Relaxed crystal structures

KTlO (C2/m), relaxed in PBE:
{"group": "C2/m", "cell": {"a": 13.158, "b": 3.707, "c": 6.389, "beta": 107.19}, "sites": [["K", "4i", 0.1319, 0, 0.347], ["Tl", "4i", 0.3614, 0, 0.1511], ["O", "4i", 0.2504, 0, 0.7812]]}

Tl2WO4 (P-3m1), relaxed in PBE:
{"group": "P-3m1", "cell": {"a": 6.422, "c": 8.466}, "sites": [["Tl", "1a", 0, 0, 0], ["Tl", "1b", 0, 0, 0.5], ["Tl", "2d", "1/3", "2/3", 0.8104], ["W", "2d", "1/3", "2/3", 0.3118], ["O", "2d", "1/3", "2/3", 0.5238], ["O", "6i", 0.1816, 0.8184, 0.2398]]}

Tl3AsO4 (P63), relaxed in PBE:
{"group": "P6_3", "cell": {"a": 9.223, "c": 5.363}, "sites": [["Tl", "6c", 0.3791, 0.2902, 0], ["As", "2b", "1/3", "2/3", 0.0116], ["O", "2b", "1/3", "2/3", 0.3359], ["O", "6c", 0.4664, 0.5988, 0.9124]]}

Tl2WO4 (C2/m), relaxed in PBE:
{"group": "C2/m", "cell": {"a": 13.36, "b": 6.366, "c": 7.869, "beta": 114.33}, "sites": [["Tl", "4i", 0.5257, 0, 0.242], ["Tl", "4i", 0.8379, 0, 0.2366], ["W", "4i", 0.1751, 0, 0.2625], ["O", "4i", 0.3149, 0, 0.4303], ["O", "4i", 0.0832, 0, 0.3761], ["O", "8j", 0.1512, 0.2324, 0.1203]]}

Tl2MoO4 (P-3m1), relaxed in PBE:
{"group": "P-3m1", "cell": {"a": 6.381, "c": 8.463}, "sites": [["Tl", "1a", 0, 0, 0], ["Tl", "1b", 0, 0, 0.5], ["Tl", "2d", "1/3", "2/3", 0.8086], ["Mo", "2d", "1/3", "2/3", 0.3111], ["O", "2d", "1/3", "2/3", 0.5215], ["O", "6i", 0.1816, 0.8184, 0.2399]]}

Tl2WO4 (C2), relaxed in PBE:
{"group": "C2", "cell": {"a": 10.877, "b": 6.716, "c": 8.292, "beta": 89.06}, "sites": [["Tl", "2a", 0, 0, 0], ["Tl", "2b", 0, 0.9874, 0.5], ["Tl", "4c", 0.3387, 1.0255, 0.8065], ["W", "4c", 0.3409, -0.0068, 0.3027], ["O", "4c", 0.3066, 0.0697, 0.5053], ["O", "4c", 0.2014, 0.9263, 0.2023], ["O", "4c", 0.4172, 0.1939, 0.1979], ["O", "4c", 0.4449, 0.7856, 0.2973]]}

TlVO3 (Pbcm), relaxed in PBE:
{"group": "Pbcm", "cell": {"a": 5.552, "b": 11.199, "c": 5.796}, "sites": [["Tl", "4d", 0.9546, 0.3991, 0.25], ["V", "4d", 0.4843, 0.1636, 0.25], ["O", "4d", 0.1876, 0.1413, 0.25], ["O", "4d", 0.6275, 0.035, 0.25], ["O", "4c", 0.5761, 0.25, 0]]}

TlAsO3 (Pbcm), relaxed in PBE:
{"group": "Pbcm", "cell": {"a": 6.011, "b": 11.57, "c": 5.335}, "sites": [["Tl", "4d", 1.0212, 0.3863, 0.25], ["As", "4d", 0.5084, 0.1631, 0.25], ["O", "4d", 0.2304, 0.1656, 0.25], ["O", "4d", 0.6588, 0.0435, 0.25], ["O", "4c", 0.6222, 0.25, 0]]}

Tl2WO4 (I-42d), relaxed in PBE:
{"group": "I-42d", "cell": {"a": 9.372, "c": 7.916}, "sites": [["Tl", "8d", 0.1956, 0.25, 0.125], ["W", "4b", 0, 0, 0.5], ["O", "16e", 0.3426, 0.5157, 0.1283]]}

Tl2WO4 (Fdd2), relaxed in PBE:
{"group": "Fdd2", "cell": {"a": 11.363, "b": 14.836, "c": 7.495}, "sites": [["Tl", "16b", 0.0711, 0.2364, 0], ["W", "8a", 0, 0, 0.2798], ["O", "16b", 0.0916, 0.4304, 0.9175], ["O", "16b", 0.0963, 0.0674, 0.143]]}

TlTaO3 (R-3), relaxed in PBE:
{"group": "R-3", "cell": {"a": 5.395, "c": 24.766}, "sites": [["Tl", "6c", 0, 0, 0.1057], ["Ta", "6c", 0, 0, 0.3347], ["O", "18f", 0.3904, 0.0008, 0.045]]}
